Relaxed structures: Pm-3m TmIn3(110) on P21/c HfO2(11-1)

3 cells of TmIn3(110) on 2 of HfO2(11-1), with [1-10] along [101]; the film is strained by +4.2% and −4.9% in the plane and +1.0% along its normal. The learned potential PET-MAD placed the film on the substrate, for up to three pairs of terminations. DFT then relaxed up to 6 Å on each side of the interface, with the rest of the substrate held and the rest of the film rigid, and the same atoms of each slab alone.

The interface (48 Hf, 36 In, 96 O and 12 Tm atoms), relaxed in r2SCAN+rVV10:
192
Lattice="6.7011 0 0 -0.268 13.0119 0 0 0 44.8" pbc="T T F"
O 4.355 2.137 6.638
O 0.871 8.643 6.638
O 1.393 1.304 7.084
O 4.61 7.81 7.084
O 6.086 4.485 7.183
O 2.601 10.991 7.183
Hf 6.097 2.254 7.533
Hf 2.613 8.76 7.533
O 5.948 0.157 7.588
O 2.463 6.662 7.588
O 3.078 4.288 7.746
O 6.294 10.794 7.746
Hf 4.458 5.872 7.807
Hf 0.974 12.378 7.807
Hf 2.988 2.244 8.069
Hf 1.156 5.16 8.094
Hf 6.205 8.75 8.069
Hf 4.373 11.666 8.094
O 3.2 0.106 8.592
O 6.416 6.612 8.592
O 1.008 3.191 8.796
O 4.224 9.697 8.796
O 4.912 2.402 9.128
O 1.428 8.909 9.128
O 4.22 6.134 9.769
O 0.735 12.64 9.769
O 1.455 5.437 10.151
O 4.672 11.943 10.151
O 2.738 2.02 10.369
O 5.955 8.526 10.369
Hf 6.169 6.36 10.693
Hf 2.684 12.866 10.693
O 5.993 4.32 10.848
O 2.509 10.826 10.848
Hf 1.229 3.392 10.932
Hf 4.445 9.898 10.932
Hf 4.686 2.76 11.121
Hf 1.202 9.266 11.121
O 6.627 1.845 11.235
O 3.143 8.351 11.235
Hf 2.943 6.339 11.399
Hf 6.16 12.845 11.399
O 3.189 4.167 11.697
O 6.406 10.673 11.697
O 4.451 0.744 11.906
O 0.967 7.249 11.906
O 4.879 6.458 12.276
O 1.394 12.964 12.276
O 1.018 3.814 12.945
O 4.235 10.32 12.945
O 4.93 3.023 13.316
O 1.446 9.529 13.316
O 2.709 6.116 13.525
O 5.926 12.622 13.525
Hf 2.956 3.932 13.834
Hf 6.173 10.438 13.834
O 2.761 1.908 13.975
O 5.977 8.414 13.975
Hf 4.698 1.02 14.094
Hf 1.214 7.525 14.094
Hf 1.467 0.35 14.266
Hf 4.683 6.856 14.266
O -0.08 5.967 14.385
O 3.136 12.473 14.385
Hf 6.426 3.943 14.526
Hf 2.941 10.449 14.526
O -0.029 1.759 14.835
O 3.188 8.265 14.835
O 4.452 4.853 15.044
O 0.967 11.358 15.044
O 1.662 4.062 15.415
O 4.879 10.568 15.415
O 4.503 1.417 16.084
O 1.018 7.923 16.084
O 1.714 0.626 16.454
O 4.93 7.132 16.454
O 6.194 3.72 16.663
O 2.709 10.225 16.663
Hf 6.441 1.535 16.973
Hf 2.956 8.041 16.973
O 2.761 6.017 17.113
O 5.977 12.523 17.113
Hf 4.698 5.129 17.233
Hf 1.214 11.635 17.233
Hf 1.467 4.459 17.404
Hf 4.683 10.965 17.404
O 3.404 3.57 17.524
O -0.08 10.076 17.524
Hf 3.209 1.546 17.664
Hf 6.426 8.052 17.664
O -0.029 5.868 17.974
O 3.188 12.374 17.974
O 1.235 2.456 18.182
O 4.452 8.962 18.182
O 5.147 1.665 18.553
O 1.662 8.171 18.553
O 4.503 5.526 19.222
O 1.018 12.032 19.222
O 1.72 4.742 19.62
O 4.92 11.248 19.577
O 2.972 1.327 19.808
O 6.193 7.812 19.809
Hf 6.425 5.638 20.131
Hf 2.962 12.149 20.102
O 6.225 3.614 20.244
O 2.764 10.125 20.221
Hf 1.475 2.739 20.382
Hf 4.691 9.232 20.365
Hf 1.471 8.589 20.527
Hf 4.932 2.049 20.57
O 0.2 1.18 20.68
O 3.4 7.665 20.669
Hf 3.243 5.632 20.836
Hf 6.406 12.166 20.786
O -0.037 9.995 21.035
O 3.438 3.44 21.194
O 4.71 0.031 21.328
O 1.234 6.565 21.364
O 1.66 12.246 21.686
O 5.177 5.784 21.751
O 4.516 9.662 22.349
O 1.212 3.278 22.367
O 5.223 2.2 22.712
O 1.693 8.895 22.673
O 6.201 11.965 22.925
O 2.922 5.405 22.952
Hf 6.436 9.737 23.186
O 2.991 1.205 23.361
Hf 3.143 3.229 23.383
Hf 1.549 6.893 23.402
O 6.293 7.706 23.483
Hf 5.005 0.33 23.577
Hf 1.472 12.621 23.632
Hf 4.868 6.225 23.795
Hf 6.616 3.252 23.878
O 3.421 11.825 23.852
Hf 3.26 9.771 23.995
O 4.788 4.176 24.131
O 3.399 7.654 24.06
O 0.312 1.079 24.322
O 0.305 5.413 24.276
O 1.247 10.636 24.424
O 5.362 9.925 24.863
O 1.714 3.299 24.977
Tm 1.002 1.564 26.425
Tm 1.011 5.144 26.366
Tm 0.296 10.089 26.357
In 4.331 1.276 26.537
In 4.148 5.738 26.746
In 3.623 9.856 26.896
In 2.219 12.241 27.988
In 5.596 12.197 28.04
In 5.865 3.436 28.11
In 2.168 7.65 28.07
In 5.754 7.737 28.093
In 2.745 3.393 28.217
In 0.912 1.245 29.746
In 0.703 9.966 29.696
In 0.795 5.563 29.763
Tm 4.28 1.232 29.853
Tm 4.161 5.606 29.904
Tm 4.049 9.941 29.852
In 2.517 3.403 31.392
In 5.9 3.407 31.404
In 2.397 7.768 31.361
In 5.809 7.766 31.369
In 2.325 12.097 31.37
In 5.71 12.105 31.387
Tm 0.9 1.248 33.004
In 4.25 1.248 33.004
Tm 0.81 5.585 33.004
In 4.161 5.585 33.004
Tm 0.721 9.922 33.004
In 4.072 9.922 33.004
In 2.476 3.416 34.706
In 5.934 3.42 34.701
In 2.387 7.754 34.706
In 5.845 7.757 34.701
In 2.297 12.091 34.706
In 5.756 12.095 34.701
Tm 4.251 1.249 36.273
Tm 4.162 5.586 36.273
Tm 4.072 9.923 36.273
In 0.903 1.247 36.442
In 0.814 5.584 36.442
In 0.724 9.921 36.442
In 2.422 3.421 37.957
In 5.998 3.413 37.953
In 2.332 7.758 37.957
In 5.909 7.75 37.953
In 2.243 12.096 37.957
In 5.82 12.088 37.953

The strained slab of Pm-3m TmIn3(110) alone (36 In and 12 Tm atoms), relaxed in r2SCAN+rVV10:
48
Lattice="6.7011 0 0 -0.268 13.0119 0 0 0 25.6" pbc="T T F"
In 4.275 1.219 7.123
In 4.185 5.557 7.123
In 4.096 9.894 7.123
Tm 0.924 1.219 7.36
Tm 0.835 5.557 7.36
Tm 0.745 9.894 7.36
In 2.616 3.391 8.725
In 5.844 3.385 8.724
In 2.526 7.729 8.725
In 5.755 7.722 8.724
In 2.437 12.066 8.725
In 5.665 12.059 8.724
In 0.924 1.219 10.445
In 0.835 5.556 10.445
In 0.745 9.894 10.445
Tm 4.275 1.219 10.515
Tm 4.186 5.556 10.515
Tm 4.096 9.894 10.515
In 2.534 3.388 12.035
In 5.926 3.388 12.034
In 2.444 7.725 12.035
In 5.837 7.725 12.034
In 2.355 12.062 12.035
In 5.747 12.062 12.034
Tm 0.923 1.219 13.664
In 4.274 1.219 13.664
Tm 0.834 5.556 13.664
In 4.185 5.556 13.664
Tm 0.745 9.893 13.664
In 4.095 9.893 13.664
In 2.5 3.387 15.367
In 5.958 3.391 15.361
In 2.41 7.725 15.367
In 5.869 7.729 15.361
In 2.321 12.062 15.367
In 5.779 12.066 15.361
Tm 4.275 1.22 16.933
Tm 4.186 5.557 16.933
Tm 4.096 9.895 16.933
In 0.927 1.218 17.102
In 0.837 5.555 17.102
In 0.748 9.892 17.102
In 2.445 3.392 18.617
In 6.022 3.384 18.614
In 2.356 7.729 18.617
In 5.933 7.721 18.614
In 2.267 12.067 18.617
In 5.843 12.059 18.614

The interface (48 Hf, 36 In, 96 O and 12 Tm atoms), relaxed in r2SCAN+rVV10:
192
Lattice="6.7011 0 0 -0.268 13.0119 0 0 0 46.08" pbc="T T F"
O 4.355 2.137 7.075
O 0.871 8.643 7.075
O 1.393 1.304 7.521
O 4.61 7.81 7.521
O 6.086 4.485 7.62
O 2.601 10.991 7.62
O 5.948 0.157 8.025
Hf 6.097 2.254 7.97
O 2.463 6.662 8.025
Hf 2.613 8.76 7.97
O 3.078 4.288 8.183
Hf 4.458 5.872 8.244
O 6.294 10.794 8.183
Hf 0.974 12.378 8.244
Hf 2.988 2.244 8.506
Hf 1.156 5.16 8.531
Hf 6.205 8.75 8.506
Hf 4.373 11.666 8.531
O 3.2 0.106 9.029
O 6.416 6.612 9.029
O 1.008 3.191 9.233
O 4.224 9.697 9.233
O 4.912 2.402 9.565
O 1.428 8.909 9.565
O 4.22 6.134 10.206
O 0.735 12.64 10.206
O 1.455 5.437 10.588
O 4.672 11.943 10.588
O 2.738 2.02 10.806
O 5.955 8.526 10.806
Hf 6.169 6.36 11.13
Hf 2.684 12.866 11.13
O 5.993 4.32 11.284
O 2.509 10.826 11.284
Hf 1.229 3.392 11.369
Hf 4.445 9.898 11.369
Hf 4.686 2.76 11.558
Hf 1.202 9.266 11.558
O 6.627 1.845 11.672
O 3.143 8.351 11.672
Hf 2.943 6.339 11.835
Hf 6.16 12.845 11.835
O 3.189 4.167 12.134
O 6.406 10.673 12.134
O 4.451 0.744 12.343
O 0.967 7.249 12.343
O 4.879 6.458 12.713
O 1.394 12.964 12.713
O 1.018 3.814 13.382
O 4.235 10.32 13.382
O 4.93 3.023 13.753
O 1.446 9.529 13.753
O 2.709 6.116 13.962
O 5.926 12.622 13.962
Hf 2.956 3.932 14.271
Hf 6.173 10.438 14.271
O 2.761 1.908 14.412
O 5.977 8.414 14.412
Hf 4.698 1.02 14.531
Hf 1.214 7.525 14.531
Hf 1.467 0.35 14.703
Hf 4.683 6.856 14.703
O -0.08 5.967 14.822
O 3.136 12.473 14.822
Hf 6.426 3.943 14.963
Hf 2.941 10.449 14.963
O -0.029 1.759 15.272
O 3.188 8.265 15.272
O 4.452 4.853 15.481
O 0.967 11.358 15.481
O 1.662 4.062 15.851
O 4.879 10.568 15.851
O 4.503 1.417 16.521
O 1.018 7.923 16.521
O 1.714 0.626 16.891
O 4.93 7.132 16.891
O 6.194 3.72 17.1
O 2.709 10.225 17.1
Hf 6.441 1.535 17.41
Hf 2.956 8.041 17.41
O 2.761 6.017 17.55
O 5.977 12.523 17.55
Hf 4.698 5.129 17.669
Hf 1.214 11.635 17.669
Hf 1.467 4.459 17.841
Hf 4.683 10.965 17.841
O 3.404 3.57 17.96
O -0.08 10.076 17.96
Hf 3.209 1.546 18.101
Hf 6.426 8.052 18.101
O -0.029 5.868 18.41
O 3.188 12.374 18.41
O 1.235 2.456 18.619
O 4.452 8.962 18.619
O 5.147 1.665 18.99
O 1.662 8.171 18.99
O 4.503 5.526 19.659
O 1.018 12.032 19.659
O 1.703 4.739 20.038
O 4.923 11.257 20.033
O 2.977 1.317 20.246
O 6.189 7.827 20.237
Hf 2.955 12.153 20.539
Hf 6.431 5.652 20.552
O 6.231 3.631 20.696
O 2.752 10.141 20.692
Hf 1.471 2.731 20.823
Hf 4.691 9.233 20.808
Hf 4.94 2.084 20.991
Hf 1.455 8.578 20.993
O 0.171 1.163 21.085
O 3.396 7.684 21.093
Hf 3.202 5.652 21.248
Hf 6.426 12.148 21.236
O 3.431 3.466 21.567
O -0.047 9.966 21.551
O 4.714 0.047 21.8
O 1.226 6.572 21.779
O 5.139 5.839 22.141
O 1.679 12.34 22.154
O 1.248 3.095 22.807
O 4.483 9.653 22.799
O 5.17 2.301 23.139
O 1.693 8.842 23.152
O 6.192 11.872 23.334
O 2.939 5.397 23.353
Hf 3.186 3.239 23.771
Hf 6.442 9.742 23.761
Hf 5.027 0.317 23.869
Hf 1.524 6.835 23.928
O 6.29 7.72 24.012
O 3.09 1.2 24.08
Hf 4.921 6.142 24.128
Hf 1.456 12.653 24.111
O 0.208 5.294 24.265
Hf -0.025 3.247 24.399
Hf 3.275 9.73 24.381
O 3.451 11.832 24.36
O 0.18 0.99 24.622
O 3.416 7.592 24.59
O 4.729 4.186 24.771
O 1.286 10.682 24.869
O 1.826 3.296 25.297
O 5.108 9.901 25.296
In 1.675 6.777 27.143
In 5.233 2.378 27.245
In 1.957 2.448 27.285
In 5.067 10.906 27.264
In 5.144 6.763 27.375
In 1.67 10.896 27.363
In 0.26 0.205 28.537
In 0.168 4.548 28.703
In 0.03 8.848 28.837
Tm 3.593 0.177 28.914
Tm 3.489 4.598 29.024
Tm 3.379 8.871 29.066
In 5.293 2.381 30.454
In 1.677 6.691 30.502
In 1.866 2.371 30.56
In 5.179 6.697 30.564
In 1.661 11.069 30.564
In 5.084 11.057 30.553
Tm 0.249 0.213 32.154
In 3.618 0.225 32.155
Tm 0.166 4.521 32.199
In 3.527 4.534 32.182
Tm 0.076 8.886 32.201
In 3.416 8.873 32.197
In 1.886 2.374 33.799
In 5.237 2.374 33.799
In 1.797 6.711 33.799
In 5.147 6.711 33.799
In 1.707 11.048 33.799
In 5.058 11.048 33.799
In 0.257 0.205 35.44
Tm 3.609 0.204 35.376
In 0.167 4.542 35.44
Tm 3.519 4.542 35.376
In 0.078 8.879 35.44
Tm 3.43 8.879 35.376
In 1.955 2.381 37.174
In 5.172 2.367 37.177
In 1.865 6.718 37.174
In 5.082 6.705 37.177
In 4.993 11.042 37.177
In 1.776 11.055 37.174
Tm 0.259 0.204 38.592
Tm 0.17 4.542 38.592
Tm 0.08 8.879 38.592
In 3.613 0.206 38.843
In 3.523 4.543 38.843
In 3.434 8.881 38.843

The strained slab of Pm-3m TmIn3(110) alone (36 In and 12 Tm atoms), relaxed in r2SCAN+rVV10:
48
Lattice="6.7011 0 0 -0.268 13.0119 0 0 0 25.6" pbc="T T F"
In 1.777 2.431 7.03
In 5.289 2.422 7.03
In 1.686 6.768 7.03
In 5.201 6.76 7.03
In 1.598 11.097 7.028
In 5.111 11.091 7.029
In 0.227 0.254 8.546
In 0.137 4.594 8.554
In 0.048 8.93 8.561
Tm 3.576 0.256 8.706
Tm 3.487 4.594 8.708
Tm 3.398 8.931 8.708
In 1.801 2.422 10.28
In 5.262 2.425 10.279
In 1.713 6.76 10.282
In 5.17 6.763 10.283
In 1.622 11.099 10.28
In 5.081 11.102 10.28
In 3.575 0.256 11.917
In 3.486 4.592 11.918
In 3.396 8.931 11.918
Tm 0.224 0.255 11.991
Tm 0.135 4.592 11.991
Tm 0.046 8.931 11.991
In 1.853 2.424 13.575
In 5.204 2.424 13.575
In 1.764 6.762 13.575
In 5.114 6.762 13.575
In 1.674 11.099 13.575
In 5.025 11.099 13.575
In 0.223 0.255 15.216
Tm 3.576 0.255 15.152
In 0.134 4.593 15.216
Tm 3.486 4.592 15.152
In 0.045 8.93 15.216
Tm 3.397 8.929 15.152
In 1.922 2.431 16.95
In 5.139 2.418 16.953
In 1.832 6.768 16.95
In 5.049 6.755 16.953
In 1.743 11.106 16.95
In 4.96 11.092 16.953
Tm 0.226 0.255 18.369
Tm 0.136 4.592 18.369
Tm 0.047 8.93 18.369
In 3.579 0.257 18.619
In 3.49 4.594 18.619
In 3.401 8.931 18.619
